Relaxed structures from a DFT study of W on Cu's site at the 1/2⟨110⟩ edge dislocation in Cu (Fm-3m)

They can include metastable forms and reference structures, such as a clean host or a free molecule. Learned potentials proposed many of the starting structures, and made any amorphous part.

The defect in the dipole's cell (Cu743W), relaxed in PBEsol with the first 504 atoms held:
744
Lattice="39.2928 0 0 0.0652 24.6673 2.1821 0 0 8.7284" pbc="T T T"
Cu 5.089 1.185 0.643
Cu 7.713 1.241 0.63
Cu 12.999 1.242 0.629
Cu 15.63 1.194 0.639
Cu 10.354 1.254 0.627
Cu 18.799 7.198 0.646
Cu 23.487 0.863 0.704
Cu 20.872 0.974 0.684
Cu 18.251 1.096 0.66
Cu 4.413 7.314 0.707
Cu 16.393 7.328 0.745
Cu 6.801 7.376 0.841
Cu 14.007 7.36 0.882
Cu 9.194 7.347 0.952
Cu 11.606 7.337 0.968
Cu 11.69 3.262 1.247
Cu 1.09 3.043 1.344
Cu 19.637 3.057 1.338
Cu 3.714 3.163 1.313
Cu 6.355 3.248 1.277
Cu 14.358 3.248 1.267
Cu 17.007 3.177 1.303
Cu 9.016 3.266 1.251
Cu 25.071 9.005 1.345
Cu 27.552 8.967 1.328
Cu 30.038 8.955 1.322
Cu 32.524 8.962 1.328
Cu 35.009 8.998 1.342
Cu 27.433 2.8 1.384
Cu 22.25 2.94 1.364
Cu 24.846 2.852 1.379
Cu 22.6 9.085 1.366
Cu 37.483 9.075 1.36
Cu 0.648 9.191 1.385
Cu 20.147 9.207 1.397
Cu 3.089 9.328 1.43
Cu 17.708 9.346 1.448
Cu 22.742 15.31 1.433
Cu 5.526 9.432 1.498
Cu 15.269 9.433 1.52
Cu 20.303 15.45 1.482
Cu 5.437 15.64 1.531
Cu 15.375 15.643 1.532
Cu 17.848 15.568 1.511
Cu 7.921 15.679 1.546
Cu 12.893 15.679 1.548
Cu 10.399 9.442 1.607
Cu 12.832 9.444 1.587
Cu 7.966 9.455 1.571
Cu 10.407 15.689 1.554
Cu 10.356 5.27 1.825
Cu 13.034 5.269 1.841
Cu 4.961 5.233 1.935
Cu 15.742 5.24 1.909
Cu 7.671 5.276 1.856
Cu 21.044 5.02 2.031
Cu 38.989 5.01 2.039
Cu 2.3 5.124 2.001
Cu 18.425 5.138 1.986
Cu 28.745 4.833 2.072
Cu 31.298 4.831 2.073
Cu 23.625 4.925 2.056
Cu 26.189 4.862 2.068
Cu 33.853 4.858 2.071
Cu 36.414 4.918 2.061
Cu 23.883 11.112 2.106
Cu 26.346 11.054 2.075
Cu 21.429 11.22 2.137
Cu 24.061 17.325 2.143
Cu 1.818 11.341 2.164
Cu 18.982 11.357 2.171
Cu 4.266 11.46 2.203
Cu 6.72 11.522 2.248
Cu 16.533 11.468 2.212
Cu 21.652 17.459 2.234
Cu 24.803 23.457 2.235
Cu 22.181 23.559 2.213
Cu 19.561 23.681 2.189
Cu 3.9 23.779 2.171
Cu 16.947 23.789 2.17
Cu 6.506 23.856 2.16
Cu 9.114 23.892 2.158
Cu 11.727 23.894 2.159
Cu 14.338 23.862 2.16
Cu 9.175 11.532 2.286
Cu 11.625 11.528 2.291
Cu 14.078 11.518 2.26
Cu 19.193 17.585 2.266
Cu 6.636 17.729 2.274
Cu 14.188 17.732 2.275
Cu 16.699 17.677 2.273
Cu 9.154 17.755 2.276
Cu 11.671 17.755 2.277
Cu 3.779 1.138 2.835
Cu 6.399 1.22 2.817
Cu 14.316 1.224 2.814
Cu 16.941 1.15 2.831
Cu 9.031 1.251 2.81
Cu 11.678 1.251 2.809
Cu 24.998 6.94 2.784
Cu 27.512 6.899 2.781
Cu 30.03 6.886 2.78
Cu 32.547 6.896 2.782
Cu 35.064 6.934 2.784
Cu 22.495 7.017 2.787
Cu 37.572 7.008 2.784
Cu 0.765 7.115 2.794
Cu 20.02 7.13 2.805
Cu 3.209 7.248 2.841
Cu 25.143 13.148 2.826
Cu 24.791 0.82 2.893
Cu 22.18 0.915 2.877
Cu 19.562 1.036 2.854
Cu 17.591 7.269 2.869
Cu 22.69 13.235 2.871
Cu 20.244 13.369 2.907
Cu 17.794 13.494 2.938
Cu 5.608 7.36 2.953
Cu 15.2 7.36 2.996
Cu 5.47 13.57 2.965
Cu 7.936 13.607 2.993
Cu 10.403 13.612 3.007
Cu 12.869 13.604 2.997
Cu 15.334 13.572 2.97
Cu 20.692 19.578 3.042
Cu 18.099 19.684 3.009
Cu 5.306 19.753 2.991
Cu 7.864 19.8 2.985
Cu 10.417 19.815 2.985
Cu 12.971 19.803 2.987
Cu 15.529 19.76 2.993
Cu 12.81 7.347 3.118
Cu 7.995 7.365 3.088
Cu 23.334 19.458 3.099
Cu 10.399 7.336 3.155
Cu 7.683 3.263 3.444
Cu 10.353 3.264 3.428
Cu 13.026 3.259 3.437
Cu 20.946 2.996 3.534
Cu 2.4 3.104 3.512
Cu 18.324 3.12 3.504
Cu 5.032 3.214 3.477
Cu 15.685 3.222 3.467
Cu 23.833 9.04 3.537
Cu 26.311 8.982 3.518
Cu 28.795 8.958 3.506
Cu 31.281 8.956 3.506
Cu 33.767 8.975 3.517
Cu 36.248 9.031 3.533
Cu 26.14 2.821 3.565
Cu 23.549 2.892 3.555
Cu 21.371 9.142 3.562
Cu 38.715 9.129 3.553
Cu 1.87 9.259 3.587
Cu 18.926 9.278 3.602
Cu 4.307 9.389 3.643
Cu 23.96 15.253 3.582
Cu 21.523 15.38 3.643
Cu 14.05 9.445 3.74
Cu 16.489 9.4 3.664
Cu 6.747 9.452 3.719
Cu 19.077 15.513 3.68
Cu 4.199 15.605 3.705
Cu 16.613 15.611 3.704
Cu 6.678 15.664 3.721
Cu 9.164 15.687 3.733
Cu 11.65 15.686 3.735
Cu 14.135 15.665 3.723
Cu 22.108 21.536 3.732
Cu 19.487 21.659 3.703
Cu 6.545 21.821 3.673
Cu 14.296 21.827 3.674
Cu 16.885 21.76 3.683
Cu 9.128 21.856 3.671
Cu 11.711 21.858 3.672
Cu 9.183 9.448 3.778
Cu 11.615 9.441 3.786
Cu 9.018 5.274 4.016
Cu 11.693 5.269 4.009
Cu 17.093 5.196 4.133
Cu 6.315 5.265 4.074
Cu 14.385 5.262 4.051
Cu 24.909 4.889 4.246
Cu 35.132 4.884 4.25
Cu 22.338 4.968 4.228
Cu 37.699 4.961 4.234
Cu 0.993 5.065 4.204
Cu 19.741 5.077 4.194
Cu 3.622 5.183 4.154
Cu 27.579 11.041 4.244
Cu 27.468 4.844 4.253
Cu 30.021 4.828 4.255
Cu 32.575 4.841 4.255
Cu 25.114 11.077 4.273
Cu 22.654 11.16 4.304
Cu 20.205 11.288 4.336
Cu 5.203 23.822 4.347
Cu 15.642 23.831 4.346
Cu 7.809 23.879 4.34
Cu 10.42 23.897 4.341
Cu 13.033 23.882 4.341
Cu 3.041 11.406 4.365
Cu 17.758 11.419 4.373
Cu 5.492 11.499 4.407
Cu 15.305 11.501 4.418
Cu 22.862 17.388 4.38
Cu 20.428 17.526 4.438
Cu 23.492 23.503 4.407
Cu 20.87 23.62 4.383
Cu 18.253 23.739 4.361
Cu 7.948 11.531 4.452
Cu 10.4 11.53 4.475
Cu 12.851 11.526 4.461
Cu 17.949 17.636 4.453
Cu 5.379 17.704 4.455
Cu 7.895 17.745 4.457
Cu 12.93 17.747 4.459
Cu 15.445 17.709 4.456
Cu 10.413 17.758 4.459
Cu 20.872 0.974 5.048
Cu 18.251 1.096 5.024
Cu 5.089 1.185 5.007
Cu 7.713 1.241 4.994
Cu 12.999 1.242 4.993
Cu 15.63 1.194 5.003
Cu 10.354 1.254 4.991
Cu 26.254 6.915 4.964
Cu 28.771 6.889 4.962
Cu 31.288 6.888 4.963
Cu 33.806 6.911 4.966
Cu 23.744 6.974 4.967
Cu 36.32 6.966 4.966
Cu 21.253 7.069 4.975
Cu 38.819 7.058 4.969
Cu 1.993 7.179 4.992
Cu 18.799 7.198 5.011
Cu 23.916 13.183 5.031
Cu 23.487 0.863 5.068
Cu 4.413 7.314 5.071
Cu 16.393 7.328 5.109
Cu 21.467 13.3 5.072
Cu 19.02 13.436 5.105
Cu 4.239 13.533 5.133
Cu 16.565 13.54 5.136
Cu 6.801 7.376 5.206
Cu 14.007 7.36 5.246
Cu 6.703 13.594 5.162
Cu 9.17 13.612 5.185
Cu 11.636 13.61 5.187
Cu 14.101 13.593 5.167
Cu 22.005 19.517 5.248
Cu 19.391 19.634 5.205
Cu 16.812 19.727 5.182
Cu 6.586 19.781 5.169
Cu 9.141 19.811 5.166
Cu 11.694 19.812 5.167
Cu 14.249 19.785 5.171
Cu 9.194 7.347 5.316
Cu 11.606 7.337 5.332
Cu 6.355 3.248 5.641
Cu 14.358 3.248 5.632
Cu 9.016 3.266 5.615
Cu 11.69 3.262 5.612
Cu 27.433 2.8 5.749
Cu 22.25 2.94 5.728
Cu 24.846 2.852 5.743
Cu 1.09 3.043 5.708
Cu 19.637 3.057 5.702
Cu 3.714 3.163 5.677
Cu 17.007 3.177 5.668
Cu 25.071 9.005 5.709
Cu 27.552 8.967 5.693
Cu 30.038 8.955 5.686
Cu 32.524 8.962 5.692
Cu 35.009 8.998 5.707
Cu 22.6 9.085 5.73
Cu 37.483 9.075 5.724
Cu 0.648 9.191 5.75
Cu 20.147 9.207 5.761
Cu 3.089 9.328 5.794
Cu 17.708 9.346 5.812
Cu 22.742 15.31 5.798
Cu 20.303 15.45 5.846
Cu 5.526 9.432 5.862
Cu 15.269 9.433 5.884
Cu 7.966 9.455 5.936
Cu 5.437 15.64 5.896
Cu 15.375 15.643 5.896
Cu 17.848 15.568 5.875
Cu 7.921 15.679 5.91
Cu 10.407 15.689 5.918
Cu 12.893 15.679 5.912
Cu 23.424 21.477 5.933
Cu 20.795 21.598 5.898
Cu 18.184 21.713 5.874
Cu 5.251 21.791 5.859
Cu 7.837 21.843 5.854
Cu 13.003 21.847 5.855
Cu 15.589 21.798 5.86
Cu 10.42 21.861 5.854
Cu 10.399 9.442 5.971
Cu 12.832 9.444 5.951
Cu 7.671 5.276 6.22
Cu 10.356 5.27 6.189
Cu 13.034 5.268 6.205
Cu 18.425 5.138 6.35
Cu 4.961 5.233 6.299
Cu 15.742 5.24 6.273
Cu 28.745 4.833 6.436
Cu 31.298 4.831 6.437
Cu 23.625 4.925 6.421
Cu 26.189 4.862 6.432
Cu 33.853 4.858 6.435
Cu 36.414 4.918 6.425
Cu 21.044 5.02 6.395
Cu 38.989 5.01 6.403
Cu 2.3 5.124 6.365
Cu 26.346 11.054 6.439
Cu 23.883 11.112 6.471
Cu 21.429 11.22 6.501
Cu 1.818 11.341 6.528
Cu 18.982 11.357 6.535
Cu 24.061 17.325 6.507
Cu 3.9 23.779 6.536
Cu 16.947 23.789 6.534
Cu 6.506 23.856 6.524
Cu 9.114 23.892 6.523
Cu 11.727 23.894 6.523
Cu 14.338 23.862 6.525
Cu 4.266 11.46 6.567
Cu 6.72 11.522 6.612
Cu 9.175 11.532 6.65
Cu 14.078 11.518 6.624
Cu 16.533 11.468 6.577
Cu 21.652 17.459 6.599
Cu 19.193 17.585 6.631
Cu 6.636 17.729 6.638
Cu 14.188 17.732 6.639
Cu 16.699 17.677 6.637
Cu 9.154 17.755 6.641
Cu 11.671 17.755 6.642
Cu 24.803 23.457 6.599
Cu 22.181 23.559 6.577
Cu 19.561 23.681 6.553
Cu 11.625 11.528 6.655
Cu 24.998 6.94 7.148
Cu 27.512 6.899 7.145
Cu 30.03 6.886 7.144
Cu 32.547 6.896 7.146
Cu 35.064 6.934 7.148
Cu 37.572 7.008 7.148
Cu 22.18 0.915 7.241
Cu 19.562 1.036 7.218
Cu 3.779 1.138 7.199
Cu 6.399 1.22 7.181
Cu 14.316 1.224 7.178
Cu 16.941 1.15 7.195
Cu 9.031 1.251 7.173
Cu 11.678 1.251 7.173
Cu 22.495 7.017 7.151
Cu 0.765 7.115 7.157
Cu 20.02 7.13 7.168
Cu 3.209 7.248 7.204
Cu 17.591 7.269 7.233
Cu 25.143 13.148 7.19
Cu 22.69 13.235 7.235
Cu 24.791 0.82 7.256
Cu 5.608 7.36 7.316
Cu 20.244 13.369 7.271
Cu 17.794 13.494 7.303
Cu 5.47 13.57 7.33
Cu 15.334 13.572 7.334
Cu 7.864 19.8 7.349
Cu 10.417 19.815 7.349
Cu 15.2 7.36 7.36
Cu 7.936 13.607 7.357
Cu 10.403 13.612 7.371
Cu 12.869 13.604 7.362
Cu 20.692 19.578 7.406
Cu 18.099 19.684 7.374
Cu 5.306 19.753 7.355
Cu 12.971 19.803 7.351
Cu 15.529 19.76 7.357
Cu 10.399 7.336 7.519
Cu 12.809 7.347 7.482
Cu 7.995 7.365 7.452
Cu 23.334 19.458 7.463
Cu 5.032 3.214 7.841
Cu 15.685 3.222 7.83
Cu 7.683 3.263 7.808
Cu 10.353 3.264 7.792
Cu 13.026 3.259 7.801
Cu 26.14 2.821 7.929
Cu 23.549 2.892 7.919
Cu 20.946 2.996 7.898
Cu 2.4 3.104 7.875
Cu 18.324 3.12 7.868
Cu 23.833 9.04 7.901
Cu 26.311 8.982 7.882
Cu 28.795 8.958 7.869
Cu 31.281 8.956 7.869
Cu 33.767 8.975 7.881
Cu 36.248 9.031 7.896
Cu 21.371 9.142 7.926
Cu 38.715 9.129 7.917
Cu 23.96 15.253 7.947
Cu 1.87 9.259 7.951
Cu 18.926 9.278 7.965
Cu 4.307 9.389 8.007
Cu 16.489 9.4 8.028
Cu 21.523 15.379 8.007
Cu 19.077 15.513 8.045
Cu 6.545 21.821 8.037
Cu 14.296 21.827 8.038
Cu 16.885 21.76 8.048
Cu 9.128 21.856 8.036
Cu 11.711 21.858 8.036
Cu 9.183 9.448 8.142
Cu 14.05 9.445 8.104
Cu 6.747 9.452 8.083
Cu 4.199 15.605 8.07
Cu 16.613 15.611 8.069
Cu 6.678 15.664 8.086
Cu 9.164 15.687 8.098
Cu 11.65 15.686 8.099
Cu 14.135 15.665 8.088
Cu 22.108 21.536 8.097
Cu 19.487 21.659 8.067
Cu 11.615 9.441 8.15
Cu 6.315 5.265 8.438
Cu 9.018 5.274 8.38
Cu 11.693 5.269 8.373
Cu 14.385 5.262 8.414
Cu 3.622 5.183 8.518
Cu 17.093 5.196 8.497
Cu 27.468 4.844 8.616
Cu 30.021 4.828 8.618
Cu 32.575 4.841 8.619
Cu 24.909 4.889 8.609
Cu 35.132 4.884 8.613
Cu 22.338 4.968 8.592
Cu 37.699 4.961 8.597
Cu 0.993 5.065 8.568
Cu 19.741 5.077 8.558
Cu 27.579 11.041 8.608
Cu 25.114 11.077 8.637
Cu 22.654 11.16 8.668
Cu 20.205 11.288 8.699
Cu 3.041 11.406 8.729
Cu 17.758 11.419 8.737
Cu 22.862 17.388 8.744
Cu 20.87 23.62 8.748
Cu 18.253 23.739 8.725
Cu 5.203 23.822 8.711
Cu 15.642 23.831 8.711
Cu 7.809 23.879 8.705
Cu 10.42 23.897 8.706
Cu 13.033 23.882 8.706
Cu 5.492 11.499 8.771
Cu 7.948 11.531 8.816
Cu 10.4 11.53 8.839
Cu 12.851 11.526 8.825
Cu 15.305 11.501 8.782
Cu 20.428 17.526 8.803
Cu 17.949 17.636 8.818
Cu 5.379 17.704 8.82
Cu 7.895 17.745 8.822
Cu 12.93 17.747 8.823
Cu 15.445 17.709 8.821
Cu 10.413 17.758 8.824
Cu 23.492 23.503 8.771
Cu 26.254 6.915 9.328
Cu 28.771 6.889 9.326
Cu 31.288 6.888 9.327
Cu 33.806 6.911 9.329
Cu 23.744 6.974 9.331
Cu 36.32 6.966 9.33
Cu 21.253 7.069 9.338
Cu 38.819 7.058 9.332
Cu 1.993 7.179 9.356
Cu 23.916 13.183 9.396
Cu 21.467 13.3 9.436
Cu 19.02 13.436 9.47
Cu 4.239 13.533 9.498
Cu 16.565 13.54 9.501
Cu 6.703 13.594 9.527
Cu 9.17 13.612 9.549
Cu 14.101 13.593 9.532
Cu 16.812 19.727 9.546
Cu 6.586 19.781 9.534
Cu 9.141 19.811 9.531
Cu 11.694 19.812 9.532
Cu 14.249 19.785 9.536
Cu 11.636 13.61 9.552
Cu 22.005 19.517 9.613
Cu 19.391 19.634 9.57
Cu 18.184 21.713 10.239
Cu 5.251 21.791 10.224
Cu 7.837 21.843 10.218
Cu 13.003 21.847 10.22
Cu 15.589 21.798 10.224
Cu 10.42 21.861 10.219
Cu 23.424 21.477 10.297
Cu 20.795 21.598 10.263
Cu 26.095 0.787 0.714
Cu 28.708 0.75 0.712
Cu 31.319 0.751 0.713
Cu 33.927 0.79 0.709
Cu 36.534 0.861 0.701
Cu 39.146 0.966 0.684
Cu 2.471 1.084 0.664
Cu 30.016 2.783 1.383
Cu 32.598 2.799 1.384
Cu 35.184 2.849 1.379
Cu 37.776 2.933 1.365
Cu 25.178 15.216 1.362
Cu 34.923 15.183 1.377
Cu 37.355 15.313 1.449
Cu 0.505 15.443 1.49
Cu 2.962 15.559 1.515
Cu 28.84 17.305 1.914
Cu 31.244 17.296 1.914
Cu 33.617 17.185 2.002
Cu 26.445 17.282 2.005
Cu 28.81 11.032 2.053
Cu 31.277 11.028 2.055
Cu 33.745 11.041 2.077
Cu 36.21 11.1 2.105
Cu 38.666 11.208 2.132
Cu 36.003 17.345 2.185
Cu 27.431 23.405 2.243
Cu 30.08 23.387 2.243
Cu 32.717 23.407 2.236
Cu 35.346 23.462 2.225
Cu 37.966 23.556 2.21
Cu 1.292 23.672 2.189
Cu 38.442 17.457 2.251
Cu 1.624 17.575 2.271
Cu 4.124 17.669 2.274
Cu 27.597 13.12 2.781
Cu 30.046 13.111 2.762
Cu 32.498 13.101 2.787
Cu 34.957 13.125 2.834
Cu 27.399 0.766 2.897
Cu 30.005 0.757 2.899
Cu 32.624 0.763 2.895
Cu 35.231 0.818 2.889
Cu 37.848 0.921 2.879
Cu 1.163 1.026 2.858
Cu 37.41 13.225 2.871
Cu 0.561 13.36 2.909
Cu 3.01 13.483 2.938
Cu 0.169 19.57 3.038
Cu 2.745 19.673 3.007
Cu 36.832 19.47 3.089
W 34.14 19.345 3.158
Cu 26.035 19.385 3.179
Cu 28.726 19.376 3.224
Cu 31.418 19.375 3.22
Cu 39.081 2.99 3.54
Cu 26.399 15.201 3.505
Cu 28.835 15.203 3.453
Cu 31.265 15.195 3.458
Cu 33.7 15.163 3.523
Cu 28.721 2.791 3.568
Cu 31.308 2.786 3.566
Cu 33.89 2.821 3.562
Cu 36.477 2.886 3.555
Cu 36.145 15.231 3.597
Cu 38.577 15.377 3.651
Cu 1.733 15.504 3.687
Cu 38.053 21.542 3.731
Cu 1.364 21.651 3.704
Cu 3.96 21.751 3.683
Cu 24.742 21.43 3.768
Cu 27.399 21.387 3.798
Cu 30.066 21.385 3.806
Cu 32.729 21.405 3.799
Cu 35.431 21.461 3.772
Cu 27.643 17.294 4.129
Cu 30.054 17.307 4.085
Cu 32.468 17.287 4.142
Cu 30.044 11.031 4.232
Cu 32.511 11.031 4.247
Cu 34.978 11.062 4.275
Cu 37.44 11.149 4.299
Cu 0.597 11.274 4.33
Cu 34.852 17.212 4.329
Cu 25.255 17.289 4.257
Cu 37.241 17.388 4.408
Cu 0.387 17.52 4.445
Cu 26.115 23.425 4.423
Cu 28.749 23.398 4.427
Cu 31.383 23.409 4.43
Cu 34.033 23.433 4.414
Cu 36.673 23.522 4.407
Cu 39.281 23.618 4.384
Cu 2.598 23.729 4.363
Cu 2.87 17.626 4.455
Cu 28.823 13.117 4.949
Cu 2.472 1.085 5.029
Cu 26.369 13.127 4.983
Cu 31.273 13.109 4.952
Cu 33.727 13.108 4.993
Cu 36.184 13.166 5.037
Cu 31.321 0.749 5.077
Cu 26.095 0.788 5.078
Cu 28.705 0.752 5.08
Cu 33.928 0.788 5.069
Cu 36.534 0.859 5.064
Cu 39.147 0.965 5.051
Cu 38.631 13.291 5.073
Cu 1.784 13.425 5.107
Cu 38.165 19.515 5.235
Cu 1.459 19.625 5.206
Cu 4.027 19.717 5.179
Cu 24.676 19.411 5.32
Cu 35.519 19.393 5.325
Cu 27.383 19.376 5.392
Cu 30.053 19.374 5.404
Cu 32.737 19.371 5.407
Cu 30.05 15.204 5.628
Cu 30.016 2.784 5.748
Cu 32.599 2.797 5.748
Cu 35.183 2.847 5.744
Cu 37.776 2.933 5.729
Cu 25.179 15.216 5.726
Cu 27.617 15.198 5.653
Cu 32.482 15.183 5.666
Cu 34.925 15.174 5.76
Cu 37.358 15.305 5.809
Cu 0.505 15.443 5.854
Cu 2.963 15.559 5.879
Cu 34.087 21.383 5.942
Cu 36.742 21.478 5.928
Cu 0.065 21.596 5.902
Cu 2.665 21.705 5.874
Cu 26.068 21.4 5.967
Cu 28.731 21.384 5.989
Cu 31.395 21.384 5.988
Cu 28.841 17.304 6.275
Cu 31.251 17.297 6.279
Cu 28.811 11.034 6.417
Cu 31.277 11.03 6.418
Cu 33.745 11.042 6.441
Cu 26.446 17.281 6.37
Cu 33.645 17.258 6.402
Cu 36.21 11.099 6.469
Cu 38.665 11.209 6.497
Cu 36.039 17.313 6.552
Cu 38.455 17.457 6.616
Cu 1.627 17.576 6.637
Cu 4.125 17.669 6.638
Cu 27.43 23.406 6.611
Cu 30.071 23.395 6.61
Cu 32.722 23.395 6.598
Cu 35.346 23.451 6.586
Cu 37.971 23.557 6.575
Cu 1.295 23.674 6.557
Cu 27.596 13.118 7.144
Cu 30.047 13.114 7.126
Cu 37.839 0.909 7.239
Cu 1.162 1.025 7.222
Cu 32.499 13.105 7.153
Cu 34.957 13.123 7.204
Cu 37.407 13.228 7.238
Cu 30.015 0.745 7.259
Cu 27.401 0.764 7.261
Cu 32.626 0.76 7.256
Cu 35.229 0.815 7.251
Cu 0.56 13.36 7.272
Cu 3.01 13.483 7.302
Cu 0.163 19.572 7.403
Cu 2.744 19.674 7.373
Cu 26.033 19.385 7.543
Cu 34.131 19.372 7.518
Cu 36.853 19.452 7.451
Cu 28.726 19.375 7.59
Cu 31.382 19.366 7.586
Cu 28.829 15.2 7.815
Cu 31.259 15.19 7.819
Cu 28.725 2.787 7.93
Cu 31.309 2.784 7.93
Cu 33.89 2.819 7.927
Cu 36.477 2.885 7.919
Cu 39.078 2.986 7.902
Cu 26.398 15.2 7.869
Cu 33.699 15.181 7.888
Cu 36.141 15.244 7.967
Cu 38.576 15.376 8.018
Cu 3.96 21.752 8.049
Cu 1.731 15.504 8.05
Cu 24.744 21.43 8.133
Cu 32.751 21.371 8.137
Cu 35.409 21.426 8.109
Cu 38.043 21.533 8.096
Cu 1.366 21.653 8.069
Cu 27.398 21.387 8.163
Cu 30.071 21.38 8.172
Cu 30.041 17.305 8.447
Cu 27.639 17.293 8.494
Cu 32.441 17.264 8.499
Cu 30.041 11.026 8.594
Cu 32.511 11.029 8.611
Cu 34.979 11.06 8.64
Cu 25.253 17.288 8.621
Cu 37.44 11.149 8.664
Cu 0.596 11.275 8.693
Cu 34.832 17.27 8.651
Cu 39.276 23.613 8.748
Cu 2.599 23.729 8.728
Cu 37.233 17.388 8.774
Cu 0.386 17.519 8.814
Cu 2.872 17.626 8.82
Cu 26.114 23.426 8.788
Cu 28.753 23.393 8.793
Cu 31.405 23.387 8.786
Cu 34.034 23.425 8.767
Cu 36.654 23.5 8.763
Cu 26.369 13.128 9.348
Cu 28.82 13.115 9.313
Cu 31.265 13.094 9.312
Cu 33.728 13.105 9.354
Cu 36.186 13.169 9.401
Cu 38.632 13.292 9.438
Cu 1.784 13.425 9.471
Cu 4.026 19.717 9.545
Cu 35.497 19.413 9.633
Cu 38.154 19.512 9.612
Cu 1.455 19.624 9.565
Cu 32.763 19.35 9.709
Cu 24.678 19.412 9.685
Cu 27.385 19.376 9.754
Cu 30.061 19.372 9.782
Cu 32.466 15.146 10.02
Cu 27.614 15.198 10.02
Cu 30.045 15.2 9.993
Cu 2.661 21.703 10.241
Cu 26.07 21.4 10.333
Cu 31.415 21.371 10.339
Cu 34.079 21.406 10.309
Cu 36.729 21.481 10.285
Cu 0.056 21.592 10.262
Cu 28.737 21.381 10.352
